Relaxed surfaces of Sc2O3 (Pna21)

Miller indices refer to the conventional cell with roughly a = 5.4 Å, b = 9.2 Å, c = 9.9 Å. A slab's termination, or an adsorbate's site, needn't be the most stable one. Unless it was free, the lattice is the bulk crystal's, which may come from another functional.

A (011) slab (48 O and 32 Sc atoms), relaxed in r2SCAN with the first 34 atoms held:
80
Lattice="5.4059 0 0 0 13.5246 0 0 0 27.9755" pbc="T T F"
O 0.838 3.21 11.505
O 1.865 9.972 11.505
O 5.168 0.467 11.95
Sc 4.424 2.393 11.945
O 2.94 7.229 11.95
Sc 3.685 9.156 11.945
Sc 1.628 0.251 12.566
O 3.556 4.328 12.581
Sc 1.075 7.013 12.566
O 4.553 11.09 12.581
O 2.812 1.742 13.172
O 5.297 8.504 13.172
Sc 1.698 3.543 13.307
Sc 1.005 10.305 13.307
O 0.853 5.439 13.785
O 1.85 12.201 13.785
O 5.337 2.736 14.191
O 2.771 9.498 14.191
Sc 4.401 4.653 14.509
Sc 3.708 11.415 14.509
O 3.541 6.423 14.986
O 4.568 13.185 14.986
Sc 3.739 1.496 15.111
Sc 4.37 8.258 15.111
O 2.634 3.708 15.243
O 0.069 10.47 15.243
O 1.881 0.94 15.771
Sc 1.721 5.919 15.764
O 0.822 7.702 15.771
Sc 0.982 12.681 15.764
O 0.109 4.643 16.316
O 2.594 11.405 16.316
Sc 1.036 2.691 16.406
Sc 1.667 9.453 16.406
O 3.218 3.259 7.471
O 4.891 10.021 7.471
Sc 3.948 4.977 7.941
Sc 4.161 11.739 7.941
O 3.42 0.128 7.967
O 4.689 6.891 7.967
Sc 4.258 1.888 8.403
Sc 3.85 8.65 8.403
O 0.213 4.447 8.724
O 2.49 11.21 8.724
O 0.811 1.501 8.86
O 1.892 8.263 8.86
Sc 0.952 6.472 9.105
Sc 1.751 13.234 9.105
O 2.669 5.261 9.498
O 0.034 12.023 9.498
Sc 1.632 3.229 9.63
Sc 1.071 9.991 9.63
O 3.48 2.431 10.148
O 4.628 9.194 10.148
O 0.198 6.387 10.909
O 2.505 13.149 10.909
Sc 3.775 5.664 11.169
Sc 4.334 12.426 11.169
O 4.637 1.882 16.813
O 3.472 8.645 16.813
O 2.448 5.839 17.656
O 0.255 12.601 17.656
Sc 4.324 5.25 17.88
Sc 3.784 12.012 17.88
O 1.96 2.694 18.196
O 0.743 9.456 18.196
Sc 3.833 1.835 18.621
Sc 4.276 8.598 18.621
O 5.16 6.755 18.821
O 2.949 13.517 18.821
O 4.562 3.726 19.041
O 3.547 10.488 19.041
Sc 1.66 6.457 19.438
Sc 1.043 13.219 19.438
Sc 0.884 3.218 19.815
Sc 1.819 9.98 19.815
O 0.013 1.348 19.922
O 2.69 8.11 19.922
O 1.643 4.859 20.469
O 1.06 11.621 20.469

A (010) slab (48 O and 32 Sc atoms), relaxed in r2SCAN:
80
Lattice="5.4059 0 0 0 9.9382 0 0 0 33.5546" pbc="T T F"
O 0.148 3.779 7.49
O 3.122 5.974 7.578
Sc 1.531 4.988 8.14
Sc 4.449 2.965 8.768
Sc 4.012 6.965 8.886
O 4.791 0.958 9.082
O 0.584 6.505 9.129
O 2.526 3.489 9.172
O 2.734 8.642 9.31
Sc 1.086 9.864 9.289
O 5.25 3.66 10.503
O 3.325 6.15 10.588
O 1.945 1.019 10.703
O 0.169 8.816 10.693
Sc 3.794 9.905 10.687
Sc 1.671 3.01 10.844
Sc 1.58 7.188 10.802
Sc 4.399 4.977 11.826
O 2.647 8.663 12.063
O 0.749 5.958 12.153
O 4.62 0.968 12.263
O 2.806 3.692 12.338
Sc 1.025 0.039 12.555
Sc 3.794 7.978 13.525
Sc 3.769 2.208 13.602
Sc 1.677 4.94 13.646
O 3.529 5.999 13.64
O 1.912 1.356 13.737
O 5.328 3.739 13.759
O 0.256 8.58 13.827
O 2.62 3.762 15.203
O 2.948 8.573 15.191
O 4.597 1.363 15.27
Sc 4.384 4.945 15.283
O 0.838 6.009 15.291
Sc 1.053 2.221 15.381
Sc 1.091 7.982 15.501
Sc 3.696 0.055 16.486
O 0.096 3.717 16.614
O 1.882 0.971 16.728
O 3.524 5.94 16.827
O 5.31 8.686 16.941
Sc 1.71 5.024 17.069
Sc 4.315 3.012 18.054
Sc 4.353 7.19 18.174
O 4.568 1.039 18.264
O 0.809 6.332 18.284
Sc 1.022 9.914 18.272
O 2.457 3.604 18.364
O 2.786 8.731 18.352
O 5.15 3.611 19.728
O 3.494 6.326 19.818
O 0.078 8.708 19.795
O 1.877 1.03 19.915
Sc 3.729 9.909 19.909
Sc 1.612 3.009 20.029
Sc 1.637 7.177 19.952
Sc 4.381 5.008 21
O 2.6 8.661 21.216
O 0.786 5.937 21.292
O 4.657 0.989 21.401
O 2.759 3.694 21.492
Sc 1.007 0.008 21.729
Sc 3.735 7.979 22.71
Sc 3.826 2.219 22.753
O 5.237 3.847 22.861
Sc 1.612 4.936 22.868
O 3.461 5.988 22.851
O 2.08 1.181 22.967
O 0.156 8.629 23.052
O 2.672 3.673 24.245
Sc 4.32 4.894 24.266
O 4.822 1.535 24.426
O 2.879 8.458 24.383
O 0.615 5.927 24.473
Sc 1.394 1.995 24.668
Sc 0.957 7.935 24.787
Sc 3.875 0.019 25.415
O 2.284 1.005 25.976
O 5.258 8.748 26.065

A (112) slab (96 O and 64 Sc atoms), relaxed in r2SCAN with the first 72 atoms held:
160
Lattice="10.6475 0 0 -5.1581 13.621 0 0 0 29.3605" pbc="T T F"
O 5.649 0.663 11.716
O 6.453 3.518 11.902
Sc 5.84 5.593 11.876
O 1.395 3.411 12.016
O 3.763 10.201 12.038
Sc -2.509 8.346 12.099
O -1.295 10.094 12.153
Sc 3.341 8.134 12.326
Sc 5.619 10.891 12.302
Sc 1.968 1.397 12.363
O 3.06 12.939 12.556
Sc -0.461 3.718 12.689
O 7.412 6.538 12.714
O 2.218 6.486 12.77
O -2.209 13.172 12.769
Sc 2.949 4.612 12.922
O 1.255 9.177 13.072
O 6.638 9.395 13.054
O 3.765 2.286 13.158
Sc 2.209 11.182 13.178
Sc 9.72 0.379 13.334
O 8.975 2.305 13.353
Sc 0.446 7.231 13.404
Sc 4.923 0.167 13.56
O 4.804 5.16 13.589
Sc 7.106 2.814 13.653
O 0.354 11.884 13.682
O -0.496 5.356 13.841
O 5.655 12.148 13.861
O -1.351 8.082 14.24
O 4.086 8.278 14.246
Sc -0.682 10.201 14.225
O 1.158 1.191 14.326
O 6.423 1.188 14.545
Sc -2.336 6.207 14.498
O 2.099 4.104 14.715
Sc 5.954 8.611 14.735
Sc -3.154 12.858 14.668
O 7.367 4.332 14.934
O -2.254 11.099 15.114
O 2.94 11.152 15.058
O 3.708 0.333 15.3
Sc 3.095 2.408 15.274
O 9.298 0.226 15.414
O 1.019 7.016 15.437
Sc 5.393 5.161 15.498
O 6.608 6.909 15.551
Sc 0.596 4.949 15.724
Sc 2.875 7.707 15.7
Sc 4.712 11.833 15.761
O 0.315 9.754 15.954
Sc 7.442 0.533 16.087
O 4.668 3.354 16.112
O -0.526 3.301 16.168
O 5.693 9.987 16.167
Sc 0.205 1.427 16.32
O -1.489 5.992 16.47
O 3.893 6.21 16.452
Sc -0.536 7.997 16.576
O -4.138 12.722 16.556
Sc 1.817 10.815 16.732
Sc 8.349 4.046 16.803
O 1.073 12.741 16.751
O 2.059 1.975 16.988
Sc -2.98 10.603 16.958
O -2.39 8.699 17.08
Sc -0.796 13.25 17.052
O 7.406 2.171 17.24
O 2.91 8.963 17.259
O 6.552 4.897 17.638
O 1.341 5.093 17.644
Sc 7.221 7.017 17.623
O 3.876 0.99 7.521
O -3.139 9.97 7.833
Sc 5.629 1.286 8.009
O -0.982 6.937 8.443
O 2.8 4.609 8.535
Sc -1.861 8.7 8.592
O -4.32 13.07 8.59
O 4.295 6.708 8.692
O 1.243 13.279 8.692
Sc 2.426 0.648 8.823
Sc 6.337 11.094 8.861
O 0.804 2.058 9.062
Sc 4.706 4.731 9.115
Sc 0.069 11.753 9.111
O 5.679 2.829 9.236
Sc 2.328 6.589 9.158
O -0.338 9.811 9.227
O 4.9 9.686 9.274
Sc 5.644 7.836 9.632
Sc 10.161 0.598 9.738
O -1.559 12.604 9.667
Sc 1.759 3.573 9.917
O 6.541 5.355 9.891
O 3.855 12.371 9.9
O 8.27 1.52 10.024
O 1.006 5.527 10.119
Sc 3.271 10.478 10.093
Sc 7.549 3.453 10.247
Sc -0.881 6.093 10.165
O -3.026 8.183 10.154
O 2.252 8.475 10.313
O 2.974 1.761 10.484
O 1.329 11.302 10.715
Sc 2.195 13.437 10.732
O -3.799 11.242 10.828
O -1.425 4.273 10.99
O 3.991 4.432 11
Sc 0.458 9.3 11.069
Sc 4.711 2.387 11.295
O 4.917 7.373 11.387
Sc -2.022 11.785 11.408
O -0.55 7.556 11.532
O 0.208 0.652 11.632
O 3.843 11.633 17.654
Sc 5.506 3.004 17.886
O -1.467 11.621 17.92
O 9.972 0.934 18.076
Sc 4.786 9.65 18.098
Sc 3.157 5.54 18.162
O 4.677 1.178 18.298
O 0.214 7.984 18.397
O 5.589 7.794 18.479
O 6.481 10.744 18.727
Sc -4.737 12.841 18.739
O 8.881 3.744 18.877
O 3.885 3.839 18.94
O 1.317 10.721 18.909
Sc 8.429 1.696 19.023
Sc 2.574 2.05 18.959
Sc 0.138 4.396 19.134
Sc 1.992 8.757 19.282
O 8.152 6.544 19.358
O 2.046 0.172 19.457
Sc -0.554 11.019 19.578
Sc 3.123 11.823 19.597
O 7.38 0.128 19.675
Sc 7.238 4.807 19.704
O 2.997 6.856 19.692
O 6.472 2.807 19.82
O 3.721 9.722 19.793
O 1.195 3.036 19.857
Sc -0.829 7.659 20.037
Sc 5.557 0.888 20.119
O -1.676 9.511 20.232
O 4.755 12.54 20.229
Sc 5.077 7.418 20.383
O 0.038 5.763 20.561
O -0.478 12.748 20.591
O 5.636 5.444 20.684
Sc -3.564 10.169 20.67
O 3.909 1.82 21
Sc 4.245 3.924 20.988
O 0.989 8.232 20.978
Sc -2.278 13.426 21.186
Sc 1.745 6.376 21.277
O 6.115 8.63 21.356
O -3.046 11.773 21.64
O 3.01 5.019 21.911

A (201) slab (96 O and 64 Sc atoms), relaxed in r2SCAN with the first 58 atoms held:
160
Lattice="9.1731 0 0 0 20.5985 0 0 0 25.331" pbc="T T F"
O 9.019 10.135 11.151
O 4.741 20.434 11.151
Sc 8.868 3.594 11.268
Sc 3.111 3.676 11.267
Sc 1.412 6.482 11.344
O 6.164 10.049 11.311
Sc 4.892 13.893 11.268
Sc 1.475 13.975 11.267
Sc 3.174 16.782 11.344
O 7.596 20.349 11.311
O 2.978 10.147 11.513
O 1.609 20.446 11.513
Sc 5.889 5.544 11.702
Sc 7.871 15.843 11.702
Sc 4.281 8.583 11.859
Sc 7.698 8.653 11.902
Sc 0.305 18.882 11.859
Sc 6.062 18.952 11.902
O 7.564 4.767 12.359
O 3.067 7.087 12.384
O 6.061 7.4 12.437
O 6.195 15.067 12.359
O 1.52 17.386 12.384
O 7.699 17.699 12.437
Sc 3.284 0.185 12.473
O 1.577 4.581 12.483
O 0.075 7.484 12.475
Sc 1.302 10.484 12.473
O 3.01 14.88 12.483
O 4.511 17.783 12.475
O 6.106 1.86 12.666
O 4.432 4.573 12.665
O 7.653 12.16 12.666
O 0.154 14.873 12.665
O 3.112 2.157 12.779
O 9.098 2.249 12.789
O 1.474 12.456 12.779
O 4.662 12.548 12.789
Sc 7.761 0.813 13.256
Sc 5.999 11.112 13.256
O 4.741 9.425 13.759
O 9.019 19.724 13.759
Sc 4.892 2.885 13.877
Sc 1.475 2.967 13.875
O 7.596 9.34 13.92
Sc 8.868 13.184 13.877
Sc 3.111 13.266 13.875
O 6.164 19.639 13.92
Sc 3.174 5.773 13.952
Sc 1.412 16.072 13.952
O 1.609 9.438 14.121
O 2.978 19.737 14.121
Sc 7.871 4.835 14.31
Sc 5.889 15.134 14.31
Sc 0.305 7.874 14.467
Sc 6.062 7.944 14.51
Sc 4.281 18.173 14.467
Sc 7.698 18.243 14.51
O 6.17 3.282 7.46
O 7.59 13.581 7.46
O 3.216 5.235 7.782
O 1.371 15.534 7.782
O 8.85 4.446 7.873
O 4.91 14.745 7.873
Sc 7.839 2.619 8.136
Sc 5.921 12.918 8.136
O 8.845 0.767 8.54
Sc 4.897 4.167 8.531
O 4.915 11.066 8.54
Sc 8.862 14.466 8.531
O 2.871 0.208 8.711
O 1.716 10.507 8.711
Sc 1.476 4.539 8.751
Sc 3.11 14.838 8.751
O 6.019 0.379 8.924
O 7.741 10.678 8.924
Sc 7.878 6.02 9.031
Sc 3.25 6.965 8.971
Sc 5.882 16.319 9.031
Sc 1.336 17.264 8.971
Sc 0.214 9.438 9.26
Sc 6.107 9.584 9.324
Sc 4.372 19.737 9.26
Sc 7.653 19.884 9.324
O 1.462 7.598 9.448
O 3.124 17.897 9.448
O 6.052 5.511 9.615
O 7.686 8 9.589
O 7.708 15.81 9.615
O 6.073 18.3 9.589
Sc 1.361 0.795 9.667
Sc 3.225 11.094 9.667
O 4.506 8.294 9.763
O 0.081 18.593 9.763
O 1.474 2.906 9.97
O 3.112 13.205 9.97
O 7.516 2.776 10.077
O 4.559 2.954 10.087
O 6.244 13.076 10.077
O 0.028 13.253 10.087
O 0.102 5.342 10.209
O 2.883 5.412 10.219
O 4.485 15.641 10.209
O 1.704 15.711 10.219
Sc 5.94 1.573 10.64
Sc 7.82 11.873 10.64
O 6.237 4.01 15.009
O 7.749 6.701 14.985
O 4.539 6.756 15.039
O 7.523 14.309 15.009
O 6.01 17 14.985
O 0.047 17.055 15.039
O 3.003 3.92 15.066
Sc 3.289 9.787 15.105
O 1.584 14.219 15.066
Sc 1.298 20.087 15.105
O 0.183 3.938 15.238
O 1.632 6.602 15.188
O 4.403 14.237 15.238
O 2.954 16.901 15.188
O 7.674 1.045 15.283
O 1.483 1.42 15.296
O 4.647 1.41 15.297
O 6.086 11.344 15.283
O 3.104 11.719 15.296
O 9.112 11.709 15.297
Sc 6.003 0.02 15.741
Sc 7.756 10.319 15.741
O 6.282 8.551 16.428
O 9.09 8.709 16.416
O 7.478 18.85 16.428
O 4.67 19.008 16.416
Sc 3.171 2.341 16.506
Sc 8.937 2.313 16.489
Sc 1.416 12.64 16.506
Sc 4.823 12.612 16.489
Sc 1.527 4.886 16.74
Sc 3.06 15.186 16.74
O 3.229 8.831 16.846
O 1.358 19.13 16.846
Sc 7.704 7.109 17.008
Sc 4.571 7.171 17.005
Sc 6.055 17.408 17.008
Sc 0.016 17.47 17.005
Sc 6.035 3.98 17.122
Sc 1.606 7.672 17.149
Sc 7.724 14.279 17.122
Sc 2.98 17.971 17.149
O 1.471 3.047 17.411
O 3.116 13.346 17.411
O 2.923 6.203 17.528
O 1.664 16.502 17.528
O 7.572 2.958 17.603
O 6.135 6.009 17.56
O 0.218 6.222 17.574
O 6.187 13.257 17.603
O 7.624 16.308 17.56
O 4.368 16.522 17.574
O 4.449 3.074 17.662
O 0.137 13.374 17.662

A (120) slab (72 O and 48 Sc atoms), relaxed in r2SCAN with the first 58 atoms held:
120
Lattice="9.9382 0 0 0 14.1789 0 0 0 27.6357" pbc="T T F"
O 3.937 2.759 11.497
O 8.998 7.556 11.584
O 1.23 12.305 11.567
Sc 7.735 2.859 11.663
Sc 1.954 2.817 11.772
O 6.239 1.337 12.022
O 3.937 5.88 11.996
Sc 1.954 6.161 12.009
O 1.27 0.972 12.117
Sc 7.735 6.06 12.068
Sc 6.923 10.328 12.129
Sc 2.766 10.429 12.071
O 8.907 10.609 12.142
Sc 6.923 13.671 12.367
Sc 2.766 13.63 12.475
O 6.199 4.184 12.571
O 4.029 8.932 12.554
O 8.907 13.73 12.641
O 1.377 4.438 12.745
Sc 9.897 8.795 12.937
O 8.998 2.626 13.218
O 6.199 7.172 13.227
O 3.622 11.916 13.191
Sc 0.038 12.026 13.343
Sc 4.928 2.27 13.416
O 1.377 7.385 13.449
O 1.27 10.322 13.63
O 3.622 0.799 13.76
Sc 0.038 0.967 13.844
Sc 5.007 5.465 13.791
O 8.591 5.633 13.876
O 6.239 10.288 14.006
Sc 9.897 4.162 14.22
O 6.346 13.226 14.186
Sc 5.007 8.585 14.293
O 4.029 3.806 14.418
O 8.591 8.695 14.445
O 1.23 13.439 14.408
Sc 4.928 11.816 14.698
O 6.346 1.994 14.891
O 3.937 6.881 14.994
O 1.23 2.248 15.065
O 8.998 11.679 15.082
Sc 7.735 6.981 15.16
Sc 1.954 6.939 15.269
O 6.239 5.46 15.519
O 3.937 10.002 15.494
Sc 1.954 10.283 15.507
Sc 6.923 0.271 15.627
Sc 2.766 0.372 15.568
O 8.907 0.552 15.639
O 1.27 5.094 15.614
Sc 7.735 10.182 15.565
Sc 6.923 3.615 15.864
Sc 2.766 3.573 15.973
O 8.907 3.673 16.139
O 6.199 8.306 16.068
O 4.029 13.054 16.051
O 7.923 0.636 7.53
O 6.624 7.748 8
O 8.371 4.061 8.293
Sc 7.554 13.167 8.483
Sc 7.746 2.207 8.629
Sc 7.309 6.031 8.575
O 6.381 11.429 8.57
O 9.097 6.553 8.824
Sc 7.021 9.469 8.814
O 8.987 9.642 9.222
Sc 0.004 4.712 9.547
O 6.17 14.072 9.558
O 9.169 12.761 9.654
O 6.105 2.991 9.797
Sc 0.08 7.916 9.916
O 1.32 3.304 10.046
Sc 4.96 12.206 9.975
O 1.348 6.317 10.187
Sc 5.028 1.253 10.395
O 8.64 1.545 10.367
O 6.197 6.085 10.426
O 3.65 10.902 10.373
Sc 0.02 10.961 10.397
O 6.342 9.06 10.707
Sc 9.866 0.022 10.828
O 3.835 13.89 10.823
Sc 5.092 4.391 10.886
O 8.596 4.574 11.07
O 1.139 9.361 11.054
Sc 5.118 7.666 11.379
O 6.315 12.037 11.491
O 1.346 8.574 16.144
Sc 0.149 12.945 16.257
O 3.627 1.858 16.566
O 6.108 11.25 16.581
Sc 0.123 2.041 16.75
Sc 4.897 6.41 16.808
O 8.804 6.721 16.813
O 1.373 11.551 16.928
O 1.228 0.347 17.21
Sc 0.059 5.179 17.241
Sc 4.989 9.65 17.239
O 3.67 4.887 17.269
O 8.619 9.709 17.263
O 6.317 0.115 17.448
O 6.289 3.128 17.59
Sc 9.93 8.405 17.66
Sc 5.049 12.694 17.719
O 1.136 3.441 17.838
O 4.2 7.85 17.981
Sc 4.973 1.72 18.089
O 1.2 6.539 18.078
O 4.018 10.969 18.414
Sc 2.052 11.141 18.822
O 4.128 14.058 18.812
Sc 2.777 4.225 19.007
Sc 2.34 0.4 19.06
O 1.412 9.182 19.066
Sc 2.584 7.443 19.152
O 3.402 2.371 19.343
O 1.655 12.863 19.636
O 2.954 5.796 20.106
